Relaxed structures: Pnna SnWO4(110) on P3121 Se(10-10)

1 cell of SnWO4(110) on 3 of Se(10-10), with [001] along [0001]; the film is strained by +1.0% and +0.1% in the plane and −0.1% along its normal. The learned potential PET-MAD placed the film on the substrate, for up to three pairs of terminations. DFT then relaxed up to 6 Å on each side of the interface, with the rest of the substrate held and the rest of the film rigid, and the same atoms of each slab alone.

The interface (72 O, 54 Se, 18 Sn and 18 W atoms), relaxed in r2SCAN+rVV10:
162
Lattice="0 5.0312 0 -12.9359 0 0 0 0 60.48" pbc="T T F"
Se -10.334 4.926 7.45
Se -6.022 4.926 7.45
Se -1.71 4.926 7.45
Se -11.751 1.598 8.229
Se -7.439 1.598 8.229
Se -3.127 1.598 8.229
Se -10.316 3.26 9.145
Se -6.005 3.26 9.145
Se -1.692 3.26 9.145
Se -12.48 5.018 11.33
Se -8.168 5.018 11.33
Se -3.856 5.018 11.33
Se -9.606 1.677 12.174
Se -5.294 1.677 12.174
Se -0.982 1.677 12.174
Se -12.445 3.354 13.025
Se -8.133 3.354 13.025
Se -3.821 3.354 13.025
Se -10.289 0 15.058
Se -5.977 0 15.058
Se -1.665 0 15.058
Se -11.762 1.677 15.909
Se -7.45 1.677 15.909
Se -3.138 1.677 15.909
Se -10.289 3.354 16.759
Se -5.977 3.354 16.759
Se -1.665 3.354 16.759
Se -12.445 0 18.792
Se -8.133 0 18.792
Se -3.821 0 18.792
Se -9.606 1.677 19.643
Se -5.294 1.677 19.643
Se -0.982 1.677 19.643
Se -12.445 3.354 20.494
Se -8.133 3.354 20.494
Se -3.821 3.354 20.494
Se -10.289 0 22.526
Se -5.977 0 22.526
Se -1.665 0 22.526
Se -11.76 1.686 23.375
Se -7.423 1.683 23.41
Se -3.157 1.663 23.377
Se -10.304 3.371 24.244
Se -5.948 3.361 24.234
Se -1.712 3.356 24.224
Se -12.639 0.116 26.238
Se -8.11 5.02 26.333
Se -3.796 0.041 26.487
Se -9.588 1.683 27.091
Se -1.168 1.722 27.21
Se -5.255 1.736 27.334
Se -12.512 3.44 27.882
Se -8.204 3.359 28.025
Se -3.878 3.432 28.219
O -7.671 0.988 29.765
Sn -11.975 0.382 30.125
O -2.032 3.888 30.719
O -0.758 1.459 30.765
O -9.707 4.686 31.237
W -8.003 0.301 31.302
O -12.283 3.774 31.365
O -6.757 4.082 31.606
W -1.086 2.924 31.772
O -7.901 1.644 32.504
O -5.305 2.2 32.557
Sn -10.488 3.124 32.582
Sn -3.91 0.641 32.753
O -2.404 2.219 32.913
O -12.669 1.804 33.183
O -0.846 4.32 33.381
W -6.661 2.992 33.468
O -8.356 3.905 33.683
O -11.078 4.696 33.888
O -5.693 4.389 34.195
W -12.764 0.437 34.323
O -4.06 1.181 34.901
O -6.653 1.911 34.901
Sn -9.141 0.271 35.122
Sn -2.603 2.796 35.171
O -1.201 1.17 35.406
O -11.54 1.668 35.556
W -5.471 0.44 35.964
O -12.541 4.206 36.001
O -9.851 3.678 36.396
O -7.157 4.735 36.376
W -11.53 2.94 36.814
O -4.464 4.201 36.777
O -5.489 1.662 37.286
O -2.909 2.172 37.407
Sn -1.419 0.596 37.63
Sn -7.879 3.113 37.641
O -12.911 2.212 37.874
O -10.361 1.669 38.021
W -4.274 2.952 38.46
O -11.317 4.224 38.492
O -5.956 3.712 38.879
O -8.652 4.69 38.92
W -10.329 0.427 39.334
O -3.284 4.186 39.298
O -4.244 1.71 39.775
O -1.694 1.167 39.924
Sn -6.716 0.271 40.155
Sn -0.251 2.783 40.156
O -11.698 1.206 40.388
O -9.117 1.713 40.51
W -3.075 0.44 40.98
O -10.145 4.206 41.017
O -7.454 3.678 41.412
O -4.76 4.735 41.391
W -9.133 2.94 41.83
O -2.067 4.201 41.792
O -3.092 1.662 42.302
O -0.512 2.172 42.422
Sn -11.958 0.596 42.645
Sn -5.482 3.113 42.657
O -10.514 2.212 42.89
O -7.964 1.669 43.037
W -1.877 2.952 43.476
O -8.92 4.224 43.508
O -3.559 3.712 43.895
O -6.255 4.69 43.935
W -7.932 0.427 44.35
O -0.888 4.186 44.314
O -1.847 1.71 44.791
O -12.234 1.167 44.94
Sn -4.32 0.271 45.171
Sn -10.79 2.783 45.172
O -9.301 1.206 45.403
O -6.721 1.713 45.526
W -0.678 0.44 45.995
O -7.748 4.206 46.032
O -5.058 3.678 46.427
O -2.364 4.735 46.407
W -6.737 2.94 46.845
O -12.606 4.201 46.808
O -0.704 1.706 47.26
O -11.051 2.154 47.356
Sn -9.665 0.524 47.615
Sn -2.936 3.149 47.775
O -8.139 2.171 47.883
O -5.583 1.606 48.048
W -12.332 2.917 48.527
O -6.629 4.17 48.58
O -1.041 3.769 49.013
O -4.001 4.55 49.07
W -5.554 0.389 49.349
O -11.237 3.985 49.386
O -9.81 1.225 49.704
O -12.471 1.528 49.685
Sn -8.431 2.803 49.926
O -4.32 1.684 50.41
O -6.981 1.207 50.479
Sn -1.22 0.282 50.596
W -10.861 0.642 51.203
O -5.654 4.288 51.211
O -12.423 4.8 51.613
W -4.608 2.855 51.746
O -9.495 4.835 52.003
O -10.927 2.115 52.062
O -3.072 3.401 52.314
Sn -7.302 0.315 52.442
O -5.517 2.049 53.011

The strained slab of Pnna SnWO4(110) alone (72 O, 18 Sn and 18 W atoms), relaxed in r2SCAN+rVV10:
108
Lattice="0 5.0312 0 -12.9359 0 0 0 0 38.4" pbc="T T F"
O -7.741 0.992 7.578
Sn -11.904 0.248 7.905
O -1.945 3.781 8.477
O -0.595 1.386 8.624
W -8.041 0.319 9.113
O -9.78 4.75 9.073
O -12.229 3.726 9.196
O -6.805 4.088 9.418
W -1.028 2.862 9.587
O -7.887 1.658 10.317
O -5.289 2.232 10.391
Sn -10.454 3.111 10.453
Sn -3.923 0.641 10.559
O -2.368 2.178 10.708
O -12.635 1.817 11.055
O -0.829 4.319 11.165
W -6.667 3.002 11.283
O -8.378 3.906 11.513
O -11.074 4.683 11.729
O -5.715 4.415 12.009
W -12.763 0.415 12.148
O -4.058 1.174 12.716
O -6.65 1.928 12.722
Sn -9.137 0.276 12.959
Sn -2.597 2.773 12.987
O -1.208 1.145 13.228
O -11.537 1.658 13.393
W -5.469 0.439 13.788
O -12.539 4.205 13.825
O -9.849 3.677 14.22
O -7.155 4.733 14.199
W -11.528 2.938 14.638
O -4.461 4.199 14.6
O -5.487 1.661 15.11
O -2.906 2.17 15.23
Sn -1.416 0.595 15.453
Sn -7.877 3.111 15.465
O -12.909 2.211 15.698
O -10.358 1.667 15.845
W -4.272 2.951 16.284
O -11.314 4.222 16.316
O -5.954 3.71 16.703
O -8.649 4.689 16.743
O -3.282 4.185 17.122
W -10.326 0.425 17.158
O -4.241 1.708 17.599
O -1.692 1.166 17.748
Sn -6.714 0.27 17.979
Sn -0.249 2.782 17.98
O -11.695 1.204 18.211
O -9.115 1.711 18.334
W -3.072 0.439 18.803
O -10.142 4.205 18.84
O -7.452 3.677 19.235
O -4.758 4.733 19.215
O -2.064 4.199 19.616
W -9.131 2.938 19.653
O -3.09 1.661 20.125
O -0.509 2.17 20.246
Sn -11.955 0.595 20.469
Sn -5.48 3.111 20.48
O -10.512 2.211 20.713
O -7.961 1.667 20.86
W -1.875 2.951 21.299
O -8.917 4.222 21.331
O -3.557 3.71 21.718
O -6.253 4.689 21.759
O -0.885 4.185 22.137
W -7.93 0.425 22.173
O -1.844 1.708 22.614
O -12.231 1.166 22.763
Sn -4.317 0.27 22.994
Sn -10.788 2.782 22.995
O -9.299 1.204 23.227
O -6.718 1.711 23.349
W -0.675 0.439 23.819
O -7.745 4.205 23.856
O -2.361 4.733 24.23
O -5.055 3.677 24.251
O -12.604 4.199 24.631
W -6.734 2.938 24.669
O -0.701 1.704 25.083
O -11.048 2.153 25.18
Sn -9.662 0.523 25.438
Sn -2.933 3.147 25.598
O -8.137 2.17 25.707
O -5.58 1.605 25.872
W -12.33 2.916 26.35
O -6.627 4.168 26.403
O -1.038 3.767 26.836
O -3.998 4.549 26.894
W -5.551 0.387 27.172
O -11.234 3.984 27.21
O -9.808 1.223 27.528
O -12.468 1.526 27.508
Sn -8.428 2.801 27.749
O -4.318 1.683 28.234
O -6.979 1.206 28.303
Sn -1.218 0.281 28.419
W -10.859 0.641 29.026
O -5.651 4.286 29.035
O -12.42 4.799 29.436
W -4.605 2.854 29.569
O -9.492 4.833 29.826
O -10.924 2.114 29.886
O -3.069 3.399 30.138
Sn -7.3 0.313 30.266
O -5.514 2.048 30.834

The interface (72 O, 54 Se, 18 Sn and 18 W atoms), relaxed in r2SCAN+rVV10:
162
Lattice="0 5.0312 0 -12.9359 0 0 0 0 60.48" pbc="T T F"
Se -10.334 4.926 6.902
Se -6.022 4.926 6.902
Se -1.71 4.926 6.902
Se -11.751 1.598 7.681
Se -7.439 1.598 7.681
Se -3.127 1.598 7.681
Se -10.316 3.26 8.597
Se -6.005 3.26 8.597
Se -1.692 3.26 8.597
Se -12.48 5.018 10.781
Se -8.168 5.018 10.781
Se -3.856 5.018 10.781
Se -9.606 1.677 11.626
Se -5.294 1.677 11.626
Se -0.982 1.677 11.626
Se -12.445 3.354 12.477
Se -8.133 3.354 12.477
Se -3.821 3.354 12.477
Se -10.289 0 14.51
Se -5.977 0 14.51
Se -1.665 0 14.51
Se -11.762 1.677 15.36
Se -7.45 1.677 15.36
Se -3.138 1.677 15.36
Se -10.289 3.354 16.211
Se -5.977 3.354 16.211
Se -1.665 3.354 16.211
Se -12.445 0 18.244
Se -8.133 0 18.244
Se -3.821 0 18.244
Se -9.606 1.677 19.095
Se -5.294 1.677 19.095
Se -0.982 1.677 19.095
Se -12.445 3.354 19.945
Se -8.133 3.354 19.945
Se -3.821 3.354 19.945
Se -10.289 0 21.978
Se -5.977 0 21.978
Se -1.665 0 21.978
Se -11.767 1.699 22.777
Se -7.436 1.683 22.845
Se -3.128 1.661 22.873
Se -10.315 3.362 23.685
Se -5.97 3.36 23.683
Se -1.654 3.358 23.678
Se -12.486 0.122 25.54
Se -8.082 0.018 25.812
Se -3.783 4.936 26.025
Se -1.023 1.76 26.497
Se -5.266 1.601 26.792
Se -9.466 1.7 26.774
Se -12.468 3.465 27.202
Se -8.005 3.395 27.517
Se -3.893 3.298 27.739
O -12.032 0.518 29.44
O -10.576 2.872 29.691
Sn -1.051 4.712 29.714
O -0.36 2.81 30.125
W -11.723 1.924 30.546
O -7.049 0.994 31.159
Sn -8.936 4.638 31.441
O -10.438 1.051 31.742
O -0.231 0.427 31.767
O -4.695 2.463 32.249
O -11.99 3.027 32.314
W -6.302 1.791 32.552
O -1.793 3.474 32.672
O -7.445 3.119 32.988
W -0.182 4.23 33.083
O -8.767 0.079 33.623
Sn -3.574 3.961 33.681
O -6.152 0.561 33.828
Sn -10.395 1.61 33.938
O -11.797 5.029 34.203
O -1.43 0.417 34.356
O -0.41 2.929 34.788
W -7.507 4.246 34.804
O -3.125 2.459 35.144
O -5.921 3.346 35.078
W -1.436 1.704 35.612
O -8.574 3.036 35.588
O -7.493 0.445 36.105
O -10.073 0.955 36.226
Sn -11.563 4.411 36.449
Sn -5.103 1.896 36.46
O -0.071 0.996 36.693
O -2.621 0.452 36.84
W -8.708 1.735 37.279
O -1.665 3.007 37.311
O -7.026 2.495 37.698
O -4.33 3.473 37.739
O -9.698 2.969 38.117
W -2.653 4.241 38.153
O -8.739 0.493 38.594
O -11.288 4.982 38.743
Sn -12.731 1.566 38.975
Sn -6.266 4.086 38.974
O -1.284 5.02 39.207
O -3.865 0.496 39.329
O -2.837 2.989 39.836
W -9.907 4.255 39.799
O -5.528 2.461 40.231
O -8.222 3.518 40.21
W -3.849 1.723 40.649
O -10.915 2.984 40.612
O -9.89 0.445 41.121
O -12.47 0.955 41.242
Sn -7.5 1.896 41.476
Sn -1.024 4.411 41.464
O -2.468 0.996 41.709
O -5.018 0.452 41.856
W -11.105 1.735 42.295
O -4.062 3.007 42.327
O -9.423 2.495 42.714
O -6.727 3.473 42.755
O -12.094 2.969 43.133
W -5.05 4.241 43.169
O -11.135 0.493 43.61
O -0.748 4.982 43.759
Sn -2.192 1.566 43.991
Sn -8.662 4.086 43.99
O -3.681 5.02 44.222
O -6.261 0.496 44.345
W -12.304 4.255 44.814
O -5.234 2.989 44.852
O -7.924 2.461 45.246
O -10.619 3.518 45.226
O -0.376 2.984 45.627
W -6.245 1.723 45.664
O -12.286 0.445 46.137
O -1.931 0.955 46.257
Sn -9.897 1.896 46.491
Sn -3.421 4.411 46.48
O -4.864 0.996 46.724
O -7.415 0.452 46.871
W -0.602 1.689 47.362
O -6.378 3.032 47.368
O -11.854 2.461 47.81
O -9.029 3.36 47.843
W -7.442 4.234 48.149
O -1.644 2.896 48.179
O -0.588 0.386 48.593
O -3.174 5.008 48.779
O -8.817 0.557 49.11
Sn -4.564 1.598 49.069
Sn -11.41 3.966 49.286
O -6.202 0.073 49.353
W -1.873 4.199 49.902
O -7.529 3.109 49.964
O -0.258 3.435 50.29
W -8.668 1.779 50.389
O -10.281 2.447 50.675
O -2.994 3.031 50.709
O -1.783 0.417 51.196
O -4.551 1.062 51.26
Sn -6.053 4.631 51.529
O -7.934 0.964 51.776
W -3.288 1.91 52.508
O -1.722 2.812 52.925
Sn -0.981 4.71 53.186
O -4.443 2.804 53.39
O -2.934 0.468 53.539

The strained slab of Pnna SnWO4(110) alone (72 O, 18 Sn and 18 W atoms), relaxed in r2SCAN+rVV10:
108
Lattice="0 5.0312 0 -12.9359 0 0 0 0 38.4" pbc="T T F"
O -12.017 0.511 7.165
O -10.511 2.847 7.35
Sn -1.027 4.753 7.501
O -0.309 2.854 7.773
W -11.682 1.951 8.209
O -7.046 0.998 8.911
Sn -8.938 4.663 9.164
O -0.26 0.445 9.49
O -10.438 1.086 9.459
O -4.702 2.479 9.991
O -11.987 3.063 9.988
W -6.309 1.808 10.298
O -1.794 3.476 10.383
O -7.461 3.138 10.715
W -0.179 4.229 10.797
O -8.775 0.103 11.348
Sn -3.572 3.974 11.398
O -6.155 0.578 11.572
Sn -10.407 1.625 11.65
O -11.803 0.004 11.917
O -1.439 0.42 12.083
O -0.413 2.93 12.493
W -7.519 4.26 12.527
O -5.934 3.354 12.799
O -3.129 2.473 12.863
W -1.445 1.712 13.328
O -8.588 3.053 13.312
O -7.504 0.46 13.829
O -10.085 0.97 13.949
Sn -5.114 1.911 14.183
Sn -11.574 4.426 14.172
O -0.082 1.01 14.416
O -2.632 0.467 14.563
W -8.719 1.75 15.002
O -1.676 3.022 15.034
O -7.037 2.51 15.421
O -4.341 3.488 15.462
O -9.709 2.984 15.84
W -2.664 4.256 15.876
O -8.75 0.508 16.317
O -11.299 4.997 16.466
Sn -12.742 1.581 16.698
Sn -6.277 4.101 16.697
O -1.295 0.004 16.93
O -3.876 0.511 17.052
W -9.918 4.27 17.522
O -2.848 3.004 17.559
O -8.233 3.533 17.933
O -5.539 2.476 17.954
O -10.926 2.999 18.334
W -3.86 1.738 18.372
O -9.901 0.46 18.844
O -12.481 0.97 18.965
Sn -7.511 1.911 19.199
Sn -1.035 4.426 19.187
O -2.479 1.01 19.432
O -5.029 0.467 19.579
W -11.116 1.75 20.018
O -4.073 3.022 20.05
O -9.434 2.51 20.437
O -6.738 3.488 20.478
O -12.105 2.984 20.856
W -5.061 4.256 20.892
O -11.146 0.508 21.333
O -0.76 4.997 21.482
Sn -2.203 1.581 21.714
Sn -8.673 4.101 21.713
O -3.692 0.004 21.945
O -6.273 0.511 22.068
W -12.315 4.27 22.537
O -5.245 3.004 22.575
O -10.63 3.533 22.949
O -7.936 2.476 22.969
W -6.257 1.738 23.387
O -0.387 2.999 23.35
O -12.297 0.46 23.86
O -1.942 0.97 23.98
Sn -9.908 1.911 24.214
Sn -3.432 4.426 24.203
O -4.876 1.01 24.447
O -7.426 0.467 24.594
W -0.614 1.704 25.085
O -6.389 3.047 25.091
O -11.865 2.476 25.533
O -9.04 3.375 25.566
O -1.655 2.911 25.902
W -7.453 4.249 25.872
O -0.599 0.401 26.316
O -3.185 5.023 26.502
O -8.828 0.572 26.833
Sn -4.575 1.613 26.792
Sn -11.421 3.981 27.009
O -6.213 0.088 27.076
W -1.885 4.214 27.625
O -7.54 3.124 27.687
O -0.269 3.45 28.012
W -8.679 1.794 28.112
O -10.292 2.462 28.398
O -3.005 3.046 28.432
O -1.794 0.432 28.919
O -4.562 1.077 28.983
Sn -6.064 4.646 29.252
O -7.945 0.979 29.499
W -3.299 1.925 30.231
O -1.733 2.826 30.648
Sn -0.992 4.725 30.909
O -4.454 2.819 31.113
O -2.946 0.483 31.262

The interface (72 O, 54 Se, 18 Sn and 18 W atoms), relaxed in r2SCAN+rVV10:
162
Lattice="0 5.0312 0 -12.9359 0 0 0 0 61.44" pbc="T T F"
Se -10.334 4.926 6.795
Se -6.022 4.926 6.795
Se -1.71 4.926 6.795
Se -11.751 1.598 7.574
Se -7.439 1.598 7.574
Se -3.127 1.598 7.574
Se -10.316 3.26 8.49
Se -6.005 3.26 8.49
Se -1.692 3.26 8.49
Se -12.48 5.018 10.675
Se -8.168 5.018 10.675
Se -3.856 5.018 10.675
Se -9.606 1.677 11.519
Se -5.294 1.677 11.519
Se -0.982 1.677 11.519
Se -12.445 3.354 12.37
Se -8.133 3.354 12.37
Se -3.821 3.354 12.37
Se -10.289 0 14.403
Se -5.977 0 14.403
Se -1.665 0 14.403
Se -11.762 1.677 15.254
Se -7.45 1.677 15.254
Se -3.138 1.677 15.254
Se -10.289 3.354 16.104
Se -5.977 3.354 16.104
Se -1.665 3.354 16.104
Se -12.445 0 18.137
Se -8.133 0 18.137
Se -3.821 0 18.137
Se -9.606 1.677 18.988
Se -5.294 1.677 18.988
Se -0.982 1.677 18.988
Se -12.445 3.354 19.839
Se -8.133 3.354 19.839
Se -3.821 3.354 19.839
Se -10.289 0 21.871
Se -5.977 0 21.871
Se -1.665 0 21.871
Se -11.762 1.694 22.699
Se -3.148 1.665 22.733
Se -7.439 1.673 22.761
Se -10.31 3.367 23.577
Se -5.985 3.366 23.581
Se -1.702 3.364 23.585
Se -12.578 0.075 25.516
Se -8.126 0.013 25.865
Se -3.911 0.051 25.865
Se -1.112 1.738 26.404
Se -9.628 1.693 26.625
Se -5.309 1.741 26.793
Se -12.532 3.41 27.154
Se -8.298 3.399 27.573
Se -3.853 3.439 27.577
O -12.138 1.057 28.798
O -1.311 4.602 30.101
W -12.616 0.3 30.251
O -11.328 4.142 30.703
O -12.73 1.636 31.497
O -10.16 2.002 31.544
Sn -2.17 3.185 31.528
Sn -8.947 0.305 31.794
O -4.6 1.707 31.989
W -11.464 2.908 32.458
O -5.602 4.271 32.468
O -0.21 3.8 32.657
O -2.812 4.738 32.803
O -10.39 4.342 33.12
W -4.599 0.457 33.176
O -8.79 1.113 33.833
O -11.385 1.907 33.929
Sn -1.112 0.295 34.078
Sn -7.301 2.728 34.219
O -5.9 1.209 34.416
O -3.26 1.665 34.511
W -10.184 0.409 34.972
O -4.273 4.174 34.974
O -11.793 4.659 35.31
O -1.57 3.679 35.36
O -9.132 4.182 35.732
W -3.28 2.936 35.774
O -10.154 1.649 36.267
O -7.574 2.159 36.388
Sn -6.084 0.583 36.611
Sn -12.544 3.099 36.622
O -4.64 2.199 36.855
O -2.09 1.656 37.002
W -8.939 2.939 37.441
O -3.046 4.21 37.473
O -10.621 3.699 37.86
O -0.381 4.677 37.901
W -2.058 0.414 38.315
O -7.949 4.173 38.279
O -8.909 1.697 38.756
O -6.359 1.154 38.906
Sn -11.381 0.258 39.136
Sn -4.916 2.77 39.137
O -3.427 1.193 39.369
O -0.846 1.7 39.491
W -7.74 0.427 39.961
O -1.874 4.193 39.998
O -12.119 3.665 40.393
O -9.425 4.721 40.373
W -0.863 2.926 40.811
O -6.732 4.188 40.774
O -7.757 1.649 41.283
O -5.177 2.159 41.404
Sn -3.687 0.583 41.626
Sn -10.147 3.099 41.638
O -2.244 2.199 41.871
O -12.629 1.656 42.018
W -6.542 2.939 42.457
O -0.649 4.21 42.489
O -8.224 3.699 42.876
O -10.92 4.677 42.917
W -12.597 0.414 43.331
O -5.553 4.173 43.295
O -6.512 1.697 43.772
O -3.963 1.154 43.921
Sn -8.985 0.258 44.152
Sn -2.519 2.77 44.153
O -1.03 1.193 44.385
O -11.386 1.7 44.507
W -5.343 0.427 44.976
O -12.413 4.193 45.014
O -9.723 3.665 45.408
O -7.029 4.721 45.388
W -11.402 2.926 45.827
O -4.335 4.188 45.789
O -5.361 1.649 46.299
O -2.78 2.159 46.419
Sn -1.29 0.583 46.642
Sn -7.75 3.099 46.653
O -12.783 2.199 46.886
O -10.232 1.656 47.033
W -4.11 2.934 47.507
O -11.205 4.181 47.544
O -5.83 3.671 47.906
O -8.552 4.666 47.945
O -3.127 4.207 48.244
W -10.166 0.399 48.306
O -4.106 1.7 48.805
O -1.475 1.198 48.862
Sn -0.116 2.745 49.102
Sn -6.285 0.295 49.195
O -8.936 1.891 49.38
O -11.532 1.091 49.461
W -2.78 0.432 50.092
O -9.927 4.333 50.172
O -4.58 4.752 50.465
O -7.177 3.774 50.584
O -1.807 4.156 50.693
W -8.866 2.91 50.834
O -2.678 1.604 51.343
Sn -11.378 0.3 51.499
O -10.177 2.013 51.742
Sn -5.261 3.139 51.681
O -7.603 1.688 51.892
O -8.986 4.176 52.59
W -7.69 0.301 53.088
O -6.093 4.524 53.152
O -8.072 0.933 54.623

The strained slab of Pnna SnWO4(110) alone (72 O, 18 Sn and 18 W atoms), relaxed in r2SCAN+rVV10:
108
Lattice="0 5.0312 0 -12.9359 0 0 0 0 40.32" pbc="T T F"
O -12.294 0.901 7.172
W -12.657 0.296 8.718
O -1.319 4.52 8.67
O -11.344 4.188 9.219
O -12.731 1.713 9.893
O -10.158 2.014 10.053
Sn -2.15 3.151 10.137
Sn -8.963 0.304 10.323
O -4.719 1.553 10.436
W -11.474 2.907 10.958
O -0.226 3.788 11.218
O -5.576 4.12 11.153
O -2.811 4.746 11.36
O -10.409 4.333 11.637
W -4.616 0.419 11.722
O -8.811 1.107 12.351
O -11.405 1.888 12.417
Sn -1.104 0.284 12.623
Sn -7.295 2.744 12.727
O -5.921 1.207 12.935
O -3.311 1.722 12.991
W -10.194 0.411 13.496
O -4.254 4.231 13.575
O -11.807 4.662 13.832
O -1.562 3.667 13.895
W -3.285 2.938 14.307
O -9.148 4.183 14.258
O -10.161 1.649 14.794
O -7.58 2.159 14.915
Sn -6.091 0.583 15.137
Sn -12.551 3.099 15.149
O -4.647 2.199 15.382
O -2.097 1.656 15.529
W -8.946 2.939 15.968
O -3.053 4.211 16
O -10.628 3.699 16.387
O -0.388 4.677 16.427
W -2.065 0.414 16.842
O -7.956 4.173 16.806
O -8.915 1.697 17.283
O -6.366 1.154 17.432
Sn -11.388 0.258 17.663
Sn -4.923 2.77 17.664
O -3.434 1.193 17.896
O -0.853 1.7 18.018
W -7.747 0.427 18.487
O -1.881 4.193 18.524
O -12.126 3.665 18.919
O -9.432 4.722 18.899
W -0.869 2.926 19.338
O -6.739 4.188 19.3
O -7.764 1.649 19.81
O -5.184 2.159 19.93
Sn -3.694 0.583 20.153
Sn -10.154 3.099 20.164
O -2.251 2.199 20.398
O -12.636 1.656 20.544
W -6.549 2.939 20.983
O -0.656 4.211 21.015
O -8.231 3.699 21.402
O -10.927 4.677 21.443
O -5.56 4.173 21.821
W -12.604 0.414 21.857
O -6.519 1.697 22.298
O -3.97 1.154 22.448
Sn -8.992 0.258 22.678
Sn -2.526 2.77 22.679
O -1.037 1.193 22.911
O -11.392 1.7 23.033
W -5.35 0.427 23.503
O -12.42 4.193 23.54
O -9.73 3.665 23.935
O -7.035 4.722 23.915
O -4.342 4.188 24.316
W -11.409 2.926 24.353
O -5.368 1.649 24.825
O -2.787 2.159 24.946
Sn -1.297 0.583 25.168
Sn -7.757 3.099 25.18
O -12.79 2.199 25.413
O -10.239 1.656 25.56
W -4.117 2.934 26.034
O -11.212 4.181 26.07
O -5.837 3.671 26.433
O -8.559 4.666 26.471
W -10.173 0.399 26.833
O -3.134 4.207 26.77
O -4.113 1.7 27.331
O -1.482 1.198 27.389
Sn -0.123 2.745 27.629
Sn -6.292 0.295 27.722
O -8.943 1.891 27.906
O -11.539 1.091 27.988
W -2.787 0.432 28.619
O -9.934 4.333 28.698
O -4.587 4.752 28.991
O -7.184 3.774 29.11
O -1.814 4.156 29.22
W -8.873 2.91 29.361
O -2.684 1.604 29.87
Sn -11.385 0.3 30.026
Sn -5.267 3.139 30.207
O -10.184 2.013 30.269
O -7.61 1.688 30.419
O -8.993 4.176 31.117
W -7.697 0.301 31.615
O -6.1 4.524 31.679
O -8.079 0.933 33.149
